Relaxed surfaces of Tl2Sn2Ca7Pm5N4 (P2/m)

Miller indices refer to the conventional cell with roughly a = 7.0 Å, b = 7.0 Å, c = 9.8 Å, beta = 90.2°. A slab's termination, or an adsorbate's site, needn't be the most stable one. Unless it was free, the lattice is the bulk crystal's, which may come from another functional.

A (001) slab (14 Ca, 8 N, 10 Pm, 4 Sn and 4 Tl atoms), relaxed in r2SCAN+rVV10 with the first 20 atoms held:
40
Lattice="6.957 0 0 0 6.9776 0 0 0 32.5956" pbc="T T F"
N 3.401 0 12.648
Pm 1.748 1.737 12.595
Ca 5.197 1.734 12.621
Pm 1.748 5.241 12.595
Ca 5.197 5.244 12.621
N 0.03 3.489 12.678
Ca 3.458 0 15.091
Tl 6.936 0 15.091
Sn 3.458 3.489 15.091
Pm 6.936 3.489 15.091
N 3.515 0 17.534
N 6.886 3.489 17.504
Ca 1.719 1.734 17.561
Pm 5.167 1.737 17.587
Ca 1.719 5.244 17.561
Pm 5.167 5.241 17.587
Ca 3.447 0 19.973
Sn 6.926 0 19.973
Tl 3.447 3.489 19.973
Ca 6.926 3.489 19.973
N 3.542 0 7.84
Ca 1.745 1.738 7.765
N 6.89 3.489 7.844
Ca 1.745 5.239 7.765
Pm 5.234 1.737 7.875
Pm 5.234 5.241 7.875
Tl 3.502 3.489 10.125
Ca 3.447 0 10.2
Sn 6.941 0 10.153
Ca 0.029 3.489 10.208
Ca 5.155 1.75 22.336
Ca 5.155 5.227 22.336
N 3.399 0 22.439
Pm 1.761 1.748 22.37
Pm 1.761 5.229 22.37
N 6.91 3.489 22.556
Tl 6.934 0 24.504
Sn 3.408 3.489 24.603
Ca 3.515 0 24.846
Pm 6.834 3.489 24.799

A (001) slab (14 Ca, 8 N, 10 Pm, 4 Sn and 4 Tl atoms), relaxed in r2SCAN+rVV10 with the first 20 atoms held:
40
Lattice="6.957 0 0 0 6.9776 0 0 0 32.6223" pbc="T T F"
Ca 3.458 0 12.622
Tl 6.936 0 12.622
Sn 3.458 3.489 12.622
Pm 6.936 3.489 12.622
N 6.886 3.489 15.035
N 3.515 0 15.065
Ca 1.719 1.734 15.092
Pm 5.167 1.737 15.118
Ca 1.719 5.244 15.092
Pm 5.167 5.241 15.118
Ca 3.447 0 17.504
Sn 6.926 0 17.504
Tl 3.447 3.489 17.504
Ca 6.926 3.489 17.504
N 3.38 0 19.943
Pm 1.727 1.737 19.891
Ca 5.176 1.734 19.917
Pm 1.727 5.241 19.891
Ca 5.176 5.244 19.917
N 0.009 3.489 19.973
Ca 3.578 0 7.728
Ca 6.853 3.489 7.741
Sn 0.021 0 8.003
Tl 3.458 3.489 8.068
N 3.442 0 10.144
Pm 1.716 1.714 10.14
Pm 1.716 5.264 10.14
Ca 5.206 1.71 10.213
N 6.952 3.489 10.193
Ca 5.206 5.268 10.213
Ca 3.389 0 22.386
Sn 3.442 3.489 22.44
Pm 6.936 3.489 22.391
Tl 6.863 0 22.475
N 6.852 3.489 24.744
N 3.493 0 24.775
Pm 5.113 1.741 24.83
Pm 5.113 5.237 24.83
Ca 1.684 1.745 24.918
Ca 1.684 5.232 24.918

A (100) slab (14 Ca, 8 N, 10 Pm, 4 Sn and 4 Tl atoms), relaxed in r2SCAN+rVV10 with the first 16 atoms held:
40
Lattice="6.9776 0 0 0 9.7644 0 0 0 29.4127" pbc="T T F"
N 3.489 2.399 12.907
Sn 0 4.867 12.952
Ca 3.489 4.867 12.952
N 3.489 7.336 12.998
Tl 0 9.75 12.952
Pm 3.489 9.75 12.952
Ca 1.734 2.451 14.697
Ca 5.244 2.451 14.697
Pm 1.737 7.25 14.716
Pm 5.241 7.25 14.716
Ca 0 4.86 16.431
Tl 3.489 4.86 16.431
N 0 7.299 16.368
Ca 0 9.742 16.431
Sn 3.489 9.742 16.431
N 0 2.421 16.493
Ca 5.066 2.433 8.097
Pm 4.967 7.309 8.105
Ca 0.176 4.907 9.335
N 6.717 7.306 9.368
Ca 0.175 9.712 9.418
N 6.882 2.42 9.544
Tl 3.707 4.852 9.618
Sn 3.664 9.748 9.627
Pm 1.926 2.465 10.941
Ca 1.856 7.273 11.028
Ca 5.372 7.294 11.34
Pm 5.449 2.454 11.371
Pm 1.923 2.497 17.988
Ca 1.84 7.236 18.037
Pm 5.417 2.485 18.311
Ca 5.355 7.242 18.284
Tl 0.126 9.75 19.721
Sn 0.123 4.85 19.816
N 3.31 2.328 19.876
Pm 3.645 9.725 19.93
N 3.159 7.338 20.045
Ca 3.615 4.888 20.057
Ca 1.448 2.361 21.284
Pm 1.359 7.325 21.275

A (010) slab (14 Ca, 8 N, 10 Pm, 4 Sn and 4 Tl atoms), relaxed in r2SCAN+rVV10 with the first 16 atoms held:
40
Lattice="6.957 0 0 0.0207 9.7644 0 0 0 29.4386" pbc="T T F"
Pm 0 0 12.966
Sn 3.478 0 12.966
N 0.051 2.413 12.966
Ca 0.01 4.882 12.966
Tl 3.489 4.882 12.966
N 6.927 7.351 12.966
Pm 1.769 2.496 14.718
Ca 5.218 2.47 14.721
Ca 1.76 7.295 14.721
Pm 5.209 7.269 14.718
Tl 0 0 16.455
Ca 3.478 0 16.455
N 3.421 2.443 16.455
Sn 0.01 4.882 16.455
Ca 3.489 4.882 16.455
N 3.556 7.321 16.455
Pm 1.439 2.4 8.052
Ca 1.558 7.379 8.175
Ca 3.638 4.89 9.313
N 3.173 2.425 9.365
Ca 3.66 9.746 9.438
Sn 0.16 4.852 9.554
N 3.412 7.32 9.55
Tl 0.189 0.038 9.703
Pm 5.349 7.248 10.949
Ca 5.35 2.489 11.055
Pm 1.916 2.522 11.366
Ca 1.905 7.25 11.365
Ca 5.345 2.451 18.04
Pm 5.364 7.292 18.039
Ca 1.892 7.294 18.294
Pm 1.893 2.512 18.365
Tl 3.638 4.928 19.776
Sn 3.603 9.758 19.812
N 6.836 2.36 19.885
Pm 0.161 0.041 19.995
Ca 0.153 4.879 20.079
N 6.628 7.357 20.08
Ca 4.938 2.481 21.255
Pm 4.858 7.325 21.366
